Relaxed structures: W(110) on YAlO3(100) (orthorhombic perovskite structure)

The metal film is strained to fit the substrate, and the learned potential PET-MAD placed it. DFT then relaxed the substrate's upper half and the film's two nearest planes, with the rest of the film rigid.

The substrate's slab alone (16 Al, 48 O and 16 Y atoms), relaxed in r2SCAN+rVV10:
80
Lattice="0 5.1685 0 -14.7242 0 0 0 0 29.5948" pbc="T T F"
O -14.608 1.645 5.5
O -11.162 1.644 5.5
O -7.245 1.645 5.5
O -3.8 1.644 5.5
Y -9.204 2.442 6.146
Y -1.841 2.442 6.146
O -12.885 4.74 6.191
O -5.522 4.74 6.191
O -9.203 0.217 6.425
O -1.841 0.217 6.425
Al -14.622 0.127 6.499
Al -11.147 0.127 6.499
Al -7.26 0.127 6.499
Al -3.785 0.127 6.499
Y -12.885 2.555 6.552
Y -5.522 2.555 6.552
O -10.752 3.669 7.439
O -7.655 3.669 7.439
O -3.39 3.669 7.439
O -0.292 3.669 7.439
O -14.404 1.036 8.054
O -11.364 1.036 8.054
O -7.042 1.036 8.054
O -4.002 1.036 8.054
Y -9.203 5.053 8.748
Y -1.841 5.053 8.748
O -12.884 3.032 8.93
O -5.522 3.032 8.93
Al -14.692 2.597 9.038
Al -11.076 2.597 9.038
Al -7.33 2.597 9.038
Al -3.714 2.597 9.038
O -9.203 2.171 9.087
O -1.841 2.171 9.087
Y -12.884 0.053 9.427
Y -5.522 0.053 9.427
O -10.72 4.101 10.169
O -7.685 4.101 10.169
O -3.358 4.101 10.169
O -0.323 4.101 10.169
O -14.406 1.522 10.659
O -11.362 1.522 10.659
O -7.044 1.522 10.659
O -4 1.522 10.659
Y -9.203 2.634 11.377
Y -1.841 2.634 11.377
O -12.884 4.752 11.712
O -5.522 4.752 11.712
Al -11.012 0.01 11.772
Al -7.394 0.01 11.772
Al -3.65 0.01 11.772
Al -0.031 0.01 11.772
O -9.203 0.443 11.88
O -1.841 0.443 11.88
Y -12.884 2.468 12.069
Y -5.522 2.468 12.069
O -10.723 3.617 12.753
O -7.683 3.617 12.753
O -3.361 3.617 12.753
O -0.321 3.617 12.753
O -14.43 1.079 13.378
O -11.337 1.08 13.378
O -7.068 1.079 13.378
O -3.975 1.08 13.378
Al -10.94 2.709 14.31
Al -7.466 2.709 14.31
Al -3.578 2.709 14.31
Al -0.104 2.709 14.31
Y -9.203 5.138 14.257
Y -1.841 5.138 14.257
O -12.884 2.803 14.386
O -5.522 2.803 14.386
O -9.203 2.153 14.617
O -1.841 2.153 14.617
Y -12.884 5.025 14.677
Y -5.522 5.025 14.677
O -10.924 4.224 15.312
O -7.482 4.224 15.312
O -3.562 4.224 15.312
O -0.12 4.224 15.312

The strained film alone (44 W atoms), relaxed in r2SCAN+rVV10:
44
Lattice="0 5.1685 0 -14.7242 0 0 0 0 29.5948" pbc="T T F"
W -6.182 0.178 17.527
W -3.505 0.648 17.527
W -0.828 1.118 17.527
W -12.875 1.588 17.527
W -10.197 2.058 17.527
W -7.52 2.527 17.527
W -4.843 2.997 17.527
W -2.166 3.467 17.527
W -14.213 3.937 17.527
W -11.536 4.407 17.527
W -8.859 4.877 17.527
W -13.545 0.177 19.711
W -10.867 0.647 19.711
W -8.19 1.117 19.711
W -5.513 1.587 19.711
W -2.836 2.057 19.711
W -0.159 2.527 19.711
W -12.206 2.996 19.711
W -9.529 3.466 19.711
W -6.852 3.936 19.711
W -4.175 4.406 19.711
W -1.498 4.876 19.711
W -6.183 0.177 21.977
W -3.506 0.647 21.977
W -0.829 1.117 21.977
W -12.876 1.587 21.977
W -10.199 2.057 21.977
W -7.522 2.526 21.977
W -4.844 2.996 21.977
W -2.167 3.466 21.977
W -14.214 3.936 21.977
W -11.537 4.406 21.977
W -8.86 4.876 21.977
W -13.545 0.177 24.212
W -10.868 0.647 24.212
W -8.191 1.117 24.212
W -5.514 1.587 24.212
W -2.837 2.057 24.212
W -0.159 2.526 24.212
W -12.206 2.996 24.212
W -9.529 3.466 24.212
W -6.852 3.936 24.212
W -4.175 4.406 24.212
W -1.498 4.876 24.212
